Relaxed structures from a DFT study of interstitial Ru at the Lomer edge dislocation in Si (Fd-3m)

They can include metastable forms and reference structures, such as a clean host or a free molecule. Learned potentials proposed many of the starting structures, and made any amorphous part.

The defect in the perfect supercell (RuSi576, charge -1, net moment 1 μB), relaxed in r2SCAN:
577
Lattice="20.0042 -18.8602 0 20.0042 18.8602 0 0 0 15.3993" pbc="T T T"
Si 20.003 -16.503 0
Si 22.225 -15.717 0
Si 15.558 -13.359 0
Si 22.226 -13.359 0.001
Si 17.781 -12.573 0
Si 24.447 -12.573 0.002
Si 11.113 -10.215 0
Si 17.781 -10.215 0.001
Si 24.439 -10.215 0.006
Si 13.336 -9.429 0
Si 20.003 -9.43 0.001
Si 26.659 -9.431 0.007
Si 13.336 -7.072 0
Si 20.006 -7.073 0
Si 8.89 -6.285 0
Si 15.559 -6.286 0
Si 22.229 -6.288 0
Si 28.913 -6.297 0
Si 8.89 -3.928 0
Si 15.559 -3.928 0
Si 22.229 -3.93 0
Si 28.898 -3.936 -0.001
Si 4.443 -3.143 0
Si 11.113 -3.141 0
Si 17.782 -3.144 0
Si 24.453 -3.145 -0.001
Si 31.114 -3.133 0.007
Si 4.444 -0.785 0
Si 11.113 -0.783 0
Si 17.782 -0.786 -0.001
Si 24.451 -0.788 0
Si 31.113 -0.778 0.003
Si 37.784 -0.789 0
Si -0.003 -0.001 0
Si 6.667 0.002 0
Si 13.336 0.004 0
Si 20.005 0 0
Si 26.674 -0.002 -0.001
Si 33.339 0.001 0
Si 6.669 2.359 0
Si 13.335 2.361 -0.001
Si 20.004 2.358 -0.001
Si 26.672 2.356 0
Si 33.339 2.358 0
Si 8.891 3.149 0
Si 15.558 3.149 -0.002
Si 22.227 3.143 0
Si 28.894 3.145 0
Si 35.562 3.144 0
Si 22.226 5.501 -0.001
Si 28.894 5.502 0
Si 17.777 6.289 -0.001
Si 24.449 6.287 0
Si 31.117 6.287 0
Si 24.449 8.645 -0.001
Si 20 9.43 0
Si 26.672 9.431 -0.001
Si 20.001 11.788 0
Si 26.671 11.789 0
Si 22.224 12.573 0.001
Si 22.225 14.931 0
Si 17.774 15.714 0
Si 13.381 9.394 0.068
Si 18.891 -15.717 1.925
Si 18.892 -13.36 1.926
Si 25.564 -13.356 1.924
Si 14.446 -12.573 1.925
Si 21.114 -12.573 1.926
Si 14.447 -10.216 1.925
Si 21.111 -10.216 1.928
Si 27.795 -10.211 1.919
Si 10.002 -9.429 1.924
Si 16.669 -9.43 1.925
Si 23.331 -9.431 1.93
Si 10.001 -7.071 1.925
Si 16.67 -7.072 1.925
Si 23.341 -7.073 1.925
Si 30.013 -7.072 1.929
Si 12.224 -6.285 1.925
Si 18.893 -6.288 1.925
Si 25.566 -6.289 1.921
Si 32.236 -6.301 1.904
Si 5.556 -3.928 1.924
Si 12.225 -3.928 1.925
Si 18.894 -3.93 1.924
Si 25.564 -3.931 1.925
Si 32.228 -3.94 1.919
Si 7.779 -3.142 1.925
Si 14.447 -3.142 1.925
Si 21.117 -3.144 1.924
Si 27.787 -3.146 1.923
Si 34.449 -3.147 1.922
Si 1.11 -0.786 1.924
Si 7.779 -0.784 1.924
Si 14.447 -0.784 1.924
Si 21.116 -0.787 1.924
Si 27.784 -0.788 1.925
Si 34.45 -0.79 1.924
Si 3.333 0.001 1.925
Si 10.002 0.003 1.925
Si 16.671 0.001 1.924
Si 23.34 -0.001 1.924
Si 30.005 0.005 1.928
Si 36.672 -0.002 1.924
Si 3.335 2.359 1.925
Si 10.003 2.361 1.924
Si 16.669 2.358 1.923
Si 23.338 2.357 1.924
Si 30.004 2.36 1.927
Si 36.673 2.356 1.925
Si 5.558 3.146 1.924
Si 18.892 3.144 1.924
Si 25.561 3.143 1.924
Si 32.228 3.144 1.925
Si 12.224 3.152 1.923
Si 12.223 5.511 1.916
Si 18.89 5.502 1.923
Si 25.561 5.501 1.924
Si 32.228 5.502 1.925
Si 7.783 6.291 1.923
Si 14.453 6.275 1.933
Si 21.114 6.287 1.924
Si 27.783 6.288 1.924
Si 21.115 8.645 1.923
Si 27.784 8.645 1.924
Si 10.018 9.436 1.91
Si 16.682 9.429 1.932
Si 23.338 9.43 1.924
Si 16.661 11.785 1.918
Si 23.337 11.788 1.925
Si 18.885 12.571 1.924
Si 25.559 12.575 1.925
Si 18.89 14.929 1.924
Si 21.112 15.716 1.925
Si 14.47 8.627 1.96
Si 20.004 -16.503 3.85
Si 22.226 -15.716 3.85
Si 15.557 -13.36 3.85
Si 22.228 -13.358 3.85
Si 24.451 -12.572 3.85
Si 11.112 -10.215 3.85
Si 24.454 -10.215 3.849
Si 13.335 -9.429 3.85
Si 26.679 -9.432 3.846
Si 13.335 -7.072 3.85
Si 20.005 -7.073 3.85
Si 26.676 -7.074 3.849
Si 8.89 -6.285 3.85
Si 15.558 -6.286 3.85
Si 22.229 -6.288 3.849
Si 28.899 -6.289 3.85
Si 8.89 -3.927 3.85
Si 15.559 -3.928 3.85
Si 22.228 -3.93 3.85
Si 28.897 -3.932 3.85
Si 35.56 -3.933 3.848
Si 4.444 -3.142 3.85
Si 11.113 -3.141 3.85
Si 17.783 -3.144 3.849
Si 24.452 -3.145 3.85
Si 31.121 -3.148 3.846
Si 4.445 -0.785 3.85
Si 11.114 -0.784 3.849
Si 17.783 -0.788 3.848
Si 24.45 -0.787 3.85
Si 31.117 -0.79 3.849
Si 37.784 -0.788 3.849
Si -0.002 -0.001 3.849
Si 6.668 0.002 3.85
Si 13.336 0.003 3.849
Si 20.005 -0.001 3.849
Si 26.673 -0.001 3.85
Si 33.339 -0.002 3.849
Si 6.669 2.36 3.849
Si 13.335 2.361 3.848
Si 20.004 2.357 3.849
Si 26.672 2.357 3.85
Si 33.339 2.356 3.85
Si 8.892 3.147 3.849
Si 22.227 3.143 3.849
Si 35.561 3.142 3.85
Si 8.893 5.505 3.849
Si 22.227 5.501 3.848
Si 11.117 6.29 3.847
Si 24.45 6.287 3.849
Si 31.116 6.288 3.85
Si 11.114 8.647 3.846
Si 24.452 8.645 3.848
Si 26.673 9.432 3.848
Si 13.334 11.785 3.843
Si 20.001 11.788 3.848
Si 26.671 11.79 3.849
Si 15.557 12.569 3.849
Si 22.224 12.573 3.849
Si 22.225 14.931 3.849
Si 17.778 15.715 3.849
Si 17.78 -12.574 3.85
Si 17.779 -10.216 3.851
Si 20.001 -9.431 3.852
Si 15.562 3.136 3.853
Si 28.893 3.146 3.851
Si 15.564 5.49 3.855
Si 28.893 5.503 3.85
Si 17.784 6.284 3.852
Si 17.791 8.641 3.853
Si 13.337 9.429 3.859
Si 20.011 9.429 3.852
Si 18.892 -15.717 5.775
Si 18.893 -13.359 5.775
Si 25.563 -13.357 5.775
Si 14.446 -12.574 5.775
Si 21.115 -12.573 5.775
Si 14.445 -10.216 5.775
Si 21.117 -10.216 5.775
Si 27.787 -10.214 5.775
Si 10.001 -9.429 5.775
Si 16.667 -9.43 5.775
Si 23.341 -9.431 5.775
Si 10.001 -7.071 5.775
Si 16.67 -7.072 5.774
Si 23.34 -7.073 5.774
Si 30.009 -7.075 5.775
Si 12.224 -6.285 5.775
Si 18.893 -6.287 5.774
Si 25.564 -6.289 5.774
Si 32.234 -6.291 5.774
Si 5.556 -3.928 5.775
Si 12.225 -3.928 5.775
Si 18.894 -3.93 5.774
Si 25.563 -3.931 5.774
Si 32.228 -3.933 5.775
Si 7.779 -3.141 5.775
Si 14.447 -3.142 5.774
Si 21.117 -3.144 5.775
Si 27.787 -3.145 5.775
Si 34.451 -3.147 5.774
Si 1.11 -0.786 5.774
Si 7.78 -0.784 5.775
Si 14.447 -0.784 5.774
Si 21.116 -0.786 5.775
Si 27.784 -0.787 5.775
Si 34.45 -0.789 5.774
Si 3.333 0.001 5.775
Si 10.002 0.003 5.775
Si 16.673 -0.006 5.775
Si 23.339 0 5.774
Si 30.007 -0.002 5.775
Si 36.673 -0.002 5.775
Si 16.674 2.349 5.775
Si 3.334 2.359 5.775
Si 10.003 2.361 5.775
Si 23.338 2.357 5.775
Si 30.005 2.356 5.774
Si 36.673 2.356 5.774
Si 5.557 3.145 5.775
Si 12.226 3.147 5.775
Si 18.895 3.141 5.775
Si 25.56 3.144 5.775
Si 32.228 3.143 5.774
Si 12.225 5.504 5.774
Si 18.896 5.499 5.775
Si 25.56 5.501 5.774
Si 32.227 5.501 5.774
Si 7.782 6.288 5.775
Si 14.451 6.283 5.775
Si 21.118 6.286 5.774
Si 27.782 6.29 5.774
Si 14.452 8.641 5.775
Si 21.125 8.644 5.774
Si 27.782 8.647 5.774
Si 10.008 9.427 5.777
Si 16.675 9.428 5.774
Si 23.344 9.43 5.774
Si 16.667 11.786 5.775
Si 23.337 11.788 5.775
Si 18.89 12.571 5.775
Si 25.559 12.575 5.775
Si 18.89 14.93 5.775
Si 21.113 15.716 5.774
Si 20.004 -16.503 7.7
Si 22.226 -15.716 7.7
Si 15.557 -13.36 7.699
Si 22.228 -13.358 7.7
Si 17.78 -12.574 7.699
Si 24.451 -12.572 7.7
Si 11.112 -10.215 7.7
Si 17.779 -10.216 7.698
Si 24.453 -10.215 7.7
Si 13.334 -9.429 7.7
Si 20.002 -9.43 7.698
Si 26.678 -9.432 7.704
Si 13.336 -7.072 7.7
Si 20.005 -7.073 7.699
Si 26.675 -7.074 7.7
Si 8.89 -6.285 7.7
Si 15.559 -6.286 7.7
Si 22.228 -6.288 7.7
Si 28.898 -6.29 7.699
Si 8.89 -3.927 7.7
Si 15.559 -3.929 7.7
Si 22.229 -3.93 7.7
Si 28.897 -3.932 7.7
Si 35.56 -3.933 7.701
Si 4.444 -3.142 7.7
Si 11.113 -3.141 7.7
Si 17.783 -3.145 7.7
Si 24.452 -3.145 7.7
Si 31.121 -3.149 7.704
Si 4.445 -0.785 7.7
Si 11.114 -0.784 7.7
Si 17.783 -0.789 7.701
Si 24.45 -0.787 7.699
Si 31.117 -0.79 7.7
Si 37.784 -0.788 7.7
Si -0.002 -0.001 7.7
Si 6.668 0.002 7.7
Si 13.336 0.003 7.7
Si 20.005 -0.001 7.7
Si 26.673 -0.001 7.7
Si 33.339 -0.002 7.7
Si 6.669 2.36 7.7
Si 13.336 2.36 7.701
Si 20.004 2.357 7.701
Si 26.672 2.357 7.7
Si 33.339 2.356 7.699
Si 8.892 3.147 7.7
Si 15.562 3.137 7.697
Si 22.227 3.143 7.7
Si 28.893 3.147 7.697
Si 35.561 3.142 7.699
Si 8.893 5.505 7.702
Si 15.565 5.492 7.696
Si 22.227 5.501 7.7
Si 28.893 5.504 7.698
Si 11.117 6.29 7.701
Si 17.785 6.285 7.698
Si 24.45 6.287 7.7
Si 31.116 6.288 7.699
Si 11.115 8.647 7.707
Si 17.794 8.643 7.694
Si 24.451 8.645 7.701
Si 13.337 9.429 7.69
Si 20.012 9.429 7.695
Si 26.672 9.432 7.7
Si 13.334 11.786 7.704
Si 20.001 11.787 7.701
Si 26.671 11.789 7.7
Si 15.556 12.569 7.703
Si 22.224 12.573 7.7
Si 22.225 14.931 7.7
Si 17.779 15.714 7.7
Si 18.891 -15.717 9.624
Si 18.892 -13.36 9.624
Si 25.564 -13.357 9.625
Si 14.446 -12.573 9.624
Si 21.114 -12.574 9.624
Si 14.447 -10.215 9.624
Si 21.112 -10.216 9.622
Si 27.794 -10.212 9.63
Si 10.002 -9.429 9.625
Si 16.669 -9.43 9.624
Si 23.333 -9.431 9.622
Si 10.001 -7.071 9.624
Si 16.671 -7.072 9.624
Si 23.34 -7.073 9.624
Si 30.008 -7.079 9.621
Si 12.224 -6.285 9.624
Si 18.894 -6.288 9.625
Si 25.564 -6.289 9.626
Si 32.228 -6.304 9.641
Si 5.555 -3.928 9.625
Si 12.225 -3.928 9.624
Si 18.894 -3.931 9.625
Si 25.564 -3.931 9.624
Si 32.228 -3.942 9.63
Si 7.778 -3.142 9.624
Si 14.448 -3.142 9.624
Si 21.117 -3.144 9.625
Si 27.787 -3.148 9.628
Si 34.448 -3.148 9.627
Si 1.11 -0.786 9.624
Si 7.779 -0.784 9.625
Si 14.448 -0.785 9.625
Si 21.117 -0.787 9.625
Si 27.785 -0.789 9.624
Si 34.449 -0.79 9.625
Si 3.333 0.001 9.624
Si 10.002 0.003 9.625
Si 16.671 0 9.625
Si 23.34 -0.001 9.625
Si 30.004 0.007 9.62
Si 36.672 -0.002 9.625
Si 3.334 2.359 9.625
Si 10.003 2.361 9.626
Si 16.669 2.357 9.626
Si 23.338 2.357 9.625
Si 30.004 2.362 9.621
Si 36.673 2.356 9.624
Si 5.557 3.146 9.625
Si 18.892 3.145 9.625
Si 25.561 3.143 9.625
Si 32.228 3.145 9.623
Si 12.224 3.152 9.625
Si 12.224 5.51 9.632
Si 18.891 5.503 9.627
Si 25.561 5.501 9.625
Si 32.228 5.502 9.624
Si 7.782 6.291 9.627
Si 14.452 6.275 9.617
Si 21.114 6.287 9.625
Si 27.783 6.288 9.624
Si 14.473 8.628 9.588
Si 21.114 8.645 9.626
Si 27.783 8.646 9.625
Si 10.018 9.428 9.646
Si 16.684 9.429 9.616
Si 23.337 9.43 9.625
Si 16.66 11.786 9.634
Si 23.337 11.788 9.625
Si 18.884 12.571 9.626
Si 25.559 12.575 9.625
Si 18.89 14.929 9.626
Si 21.113 15.716 9.625
Si 20.003 -16.503 11.549
Si 22.225 -15.716 11.549
Si 15.558 -13.359 11.549
Si 22.226 -13.359 11.549
Si 17.781 -12.573 11.549
Si 24.448 -12.573 11.549
Si 11.113 -10.215 11.549
Si 17.781 -10.215 11.549
Si 24.441 -10.214 11.547
Si 13.336 -9.429 11.549
Si 20.003 -9.431 11.549
Si 26.661 -9.431 11.543
Si 13.336 -7.072 11.549
Si 20.006 -7.073 11.55
Si 26.679 -7.074 11.55
Si 8.89 -6.285 11.549
Si 15.559 -6.286 11.549
Si 28.91 -6.3 11.549
Si 8.89 -3.928 11.549
Si 15.559 -3.928 11.549
Si 22.229 -3.93 11.55
Si 4.443 -3.143 11.549
Si 11.113 -3.141 11.549
Si 17.782 -3.144 11.55
Si 31.114 -3.131 11.542
Si 4.444 -0.785 11.549
Si 11.113 -0.784 11.549
Si 17.782 -0.786 11.55
Si 24.451 -0.787 11.549
Si 31.113 -0.776 11.543
Si 37.785 -0.788 11.549
Si -0.002 0 11.549
Si 6.667 0.002 11.549
Si 13.336 0.003 11.549
Si 20.005 0 11.55
Si 26.674 -0.001 11.55
Si 33.338 0.002 11.548
Si 6.669 2.36 11.55
Si 13.335 2.361 11.549
Si 20.003 2.358 11.55
Si 26.672 2.357 11.549
Si 33.339 2.358 11.548
Si 15.558 3.147 11.55
Si 22.227 3.143 11.549
Si 28.894 3.145 11.549
Si 35.562 3.144 11.549
Si 8.891 3.151 11.549
Si 22.226 5.501 11.55
Si 28.894 5.502 11.549
Si 24.449 6.287 11.549
Si 31.117 6.287 11.549
Si 24.449 8.645 11.55
Si 13.387 9.399 11.479
Si 26.671 9.431 11.549
Si 20 11.787 11.55
Si 26.671 11.789 11.549
Si 22.223 12.573 11.549
Si 22.224 14.931 11.55
Si 17.776 15.715 11.55
Si 22.23 -6.288 11.55
Si 28.9 -3.939 11.551
Si 35.559 -3.936 11.551
Si 24.453 -3.145 11.55
Si 8.896 5.509 11.552
Si 15.555 5.505 11.552
Si 11.116 6.313 11.557
Si 17.777 6.29 11.55
Si 17.773 8.648 11.555
Si 11.128 8.665 11.575
Si 19.998 9.429 11.551
Si 13.326 11.773 11.565
Si 15.541 12.564 11.563
Si 18.893 -15.715 13.474
Si 18.893 -13.358 13.474
Si 25.555 -13.364 13.476
Si 14.447 -12.573 13.474
Si 21.116 -12.572 13.474
Si 14.447 -10.216 13.474
Si 21.115 -10.215 13.475
Si 27.738 -10.231 13.476
Si 29.918 -9.455 13.48
Si 10.002 -9.429 13.474
Si 16.67 -9.43 13.474
Si 23.335 -9.43 13.475
Si 10.001 -7.071 13.474
Si 16.671 -7.072 13.474
Si 23.343 -7.073 13.475
Si 30.013 -7.078 13.474
Si 12.224 -6.285 13.474
Si 18.894 -6.287 13.474
Si 25.567 -6.29 13.475
Si 32.222 -6.198 13.471
Si 5.555 -3.928 13.474
Si 12.225 -3.928 13.474
Si 18.894 -3.93 13.474
Si 25.565 -3.932 13.474
Si 32.227 -3.883 13.473
Si 7.778 -3.142 13.474
Si 14.447 -3.141 13.474
Si 21.117 -3.144 13.474
Si 27.788 -3.148 13.474
Si 34.458 -3.133 13.474
Si 1.109 -0.787 13.474
Si 7.779 -0.784 13.474
Si 14.447 -0.784 13.474
Si 21.116 -0.786 13.474
Si 27.785 -0.79 13.474
Si 34.453 -0.779 13.473
Si 3.331 -0.001 13.474
Si 10.001 0.003 13.474
Si 16.67 0.001 13.474
Si 23.339 -0.001 13.474
Si 30.005 0.003 13.473
Si 36.675 0.004 13.474
Si 3.331 2.355 13.474
Si 10.001 2.36 13.474
Si 16.669 2.359 13.474
Si 23.338 2.357 13.474
Si 30.005 2.359 13.474
Si 36.675 2.36 13.474
Si 5.553 3.141 13.475
Si 12.223 3.146 13.474
Si 18.892 3.145 13.474
Si 25.561 3.143 13.474
Si 32.228 3.144 13.474
Si 12.219 5.501 13.47
Si 18.89 5.503 13.474
Si 25.56 5.501 13.474
Si 32.228 5.501 13.474
Si 7.771 6.276 13.474
Si 14.432 6.298 13.472
Si 21.113 6.287 13.474
Si 27.783 6.288 13.474
Si 14.441 8.649 13.475
Si 21.113 8.645 13.474
Si 27.783 8.645 13.474
Si 16.654 9.44 13.477
Si 23.336 9.43 13.474
Ru 12.224 10.213 13.471
Si 16.668 11.792 13.479
Si 23.336 11.788 13.474
Si 18.889 12.573 13.475
Si 25.558 12.574 13.474
Si 18.889 14.93 13.475
Si 21.111 15.716 13.475
Si 26.684 -7.074 15.398
Si 35.557 -3.937 15.397
Si 8.895 5.507 15.397
Si 15.552 5.507 15.394
Si 11.117 6.305 15.386
Si 17.777 8.647 15.396
Si 11.123 8.657 15.384
Si 13.322 11.767 15.375
Si 15.536 12.562 15.392
